Relaxed surfaces of LaYI3Br3 (R3)

Miller indices refer to the conventional cell with roughly a = 7.5 Å, c = 21.4 Å. A slab's termination, or an adsorbate's site, needn't be the most stable one. Unless it was free, the lattice is the bulk crystal's, which may come from another functional.

A (0001) slab (6 Br, 6 I, 2 La and 2 Y atoms), relaxed in r2SCAN with the first 6 atoms held:
16
Lattice="7.6737 0 0 -3.8368 6.6456 0 0 0 25.9814" pbc="T T F"
Br 0.932 2.331 11.219
Br -2.284 4.673 11.219
Br 1.352 6.287 11.219
I 2.611 0.078 14.763
I 6.3 2.222 14.763
I 2.599 4.345 14.763
I -1.225 2.294 7.82
I 2.463 4.438 7.82
I -1.238 6.56 7.82
Y 0 4.43 9.602
La 0 0 9.655
Y 3.837 2.215 16.545
La 0 4.43 16.598
Br 4.769 0.116 18.161
Br 1.553 2.457 18.161
Br 5.189 4.072 18.161
